Relaxed point defects in Bi2GeTe4 (R-3m)

Each is one defect in a periodic cell, named by the atoms that it adds and removes. Nearby atoms may have rearranged, and its site needn't be the most stable one. Unless it was free, the lattice is the bulk crystal's, which may come from another functional.

Ge in place of one Bi atom (Bi31Ge17Te64, charge -1), relaxed in r2SCAN+rVV10:
112
Lattice="8.6708 -5.0061 -13.9742 0 10.0121 -13.9742 8.6708 5.0061 13.9742" pbc="T T T"
Te 8.654 4.997 -22.394
Te 8.686 2.511 -19.532
Te 6.517 6.27 -19.531
Te 10.857 6.27 -19.532
Bi 6.513 3.754 -17.759
Bi 10.864 3.751 -17.767
Bi 8.688 7.521 -17.762
Bi 8.688 0.004 -17.745
Bi 4.353 7.51 -17.745
Bi 13.021 7.512 -17.745
Te 8.676 5.011 -15.658
Te 8.675 -2.496 -15.643
Te 6.506 1.261 -15.649
Te 10.84 1.261 -15.645
Te 4.341 5.009 -15.646
Te 13.008 5.014 -15.646
Te 2.172 8.767 -15.64
Te 6.509 8.766 -15.645
Te 10.842 8.767 -15.645
Te 15.177 8.768 -15.641
Ge 8.67 -5.003 -13.965
Ge 6.497 -1.239 -13.971
Ge 8.674 2.522 -13.96
Ge 6.52 6.249 -13.96
Ge 10.819 6.257 -13.96
Ge 15.165 6.252 -13.97
Ge 4.406 2.544 -13.91
Ge 12.942 2.546 -13.913
Ge 8.672 9.938 -13.913
Te 8.664 0.002 -12.303
Te 6.526 3.768 -12.294
Te 10.802 3.769 -12.292
Te 4.337 7.5 -12.303
Te 8.667 7.47 -12.291
Te 12.996 7.504 -12.302
Bi 8.653 -2.49 -10.184
Bi 6.51 1.294 -10.191
Bi 10.793 1.299 -10.192
Bi 4.365 5.007 -10.191
Bi 12.934 5.01 -10.188
Bi 6.507 8.719 -10.192
Bi 10.794 8.716 -10.187
Bi 2.158 8.753 -10.186
Bi 15.147 8.756 -10.187
Ge 8.647 5.01 -10.111
Te 8.652 2.634 -8.49
Te 6.602 6.182 -8.491
Te 10.694 6.177 -8.486
Te 6.493 -1.24 -8.417
Te 10.816 -1.236 -8.42
Te 4.329 2.501 -8.413
Te 12.978 2.501 -8.412
Te 2.171 6.245 -8.417
Te 15.136 6.245 -8.421
Te 4.331 9.988 -8.42
Te 8.653 9.993 -8.413
Te 12.978 9.986 -8.419
Te 8.687 0.025 -5.556
Te 4.366 7.51 -5.56
Te 13.013 7.515 -5.557
Te 4.353 0.009 -5.547
Te 13.021 0.014 -5.546
Te 2.183 3.763 -5.549
Te 6.525 3.768 -5.536
Te 10.847 3.773 -5.535
Te 15.188 3.766 -5.546
Te 8.688 7.512 -5.537
Te 6.519 11.275 -5.548
Te 10.855 11.273 -5.546
Bi 2.186 1.253 -3.777
Bi 6.528 1.26 -3.768
Bi 10.846 1.265 -3.768
Bi 15.189 1.256 -3.776
Bi 4.364 5.01 -3.77
Bi 13.012 5.015 -3.767
Bi 6.522 8.752 -3.768
Bi 10.854 8.752 -3.767
Bi 8.687 12.517 -3.776
Bi 8.687 5.01 -3.715
Te 4.336 2.509 -1.667
Te 8.674 2.503 -1.665
Te 13.011 2.51 -1.671
Te 6.502 6.265 -1.664
Te 10.844 6.265 -1.669
Te 8.674 10.021 -1.669
Ge 4.346 0.004 0.005
Ge 12.996 0.009 0.006
Ge 2.176 3.763 0.005
Ge 6.503 3.756 0.02
Ge 10.837 3.758 0.01
Ge 8.668 7.514 0.016
Ge 10.84 11.253 0.003
Te 2.166 1.249 1.674
Te 6.502 1.246 1.68
Te 10.836 1.246 1.68
Te 15.167 1.25 1.673
Te 4.33 5.004 1.68
Te 8.668 5.004 1.681
Te 13.001 5.003 1.677
Te 6.497 8.759 1.68
Te 10.835 8.757 1.678
Te 8.667 12.508 1.673
Bi 4.311 2.501 3.786
Bi 8.656 2.497 3.782
Bi 12.991 2.502 3.785
Bi 6.479 6.265 3.782
Bi 10.83 6.264 3.783
Bi 8.655 10.019 3.788
Te 6.486 3.745 5.556
Te 10.825 3.747 5.56
Te 8.655 7.502 5.559
Te 8.686 5.017 8.422
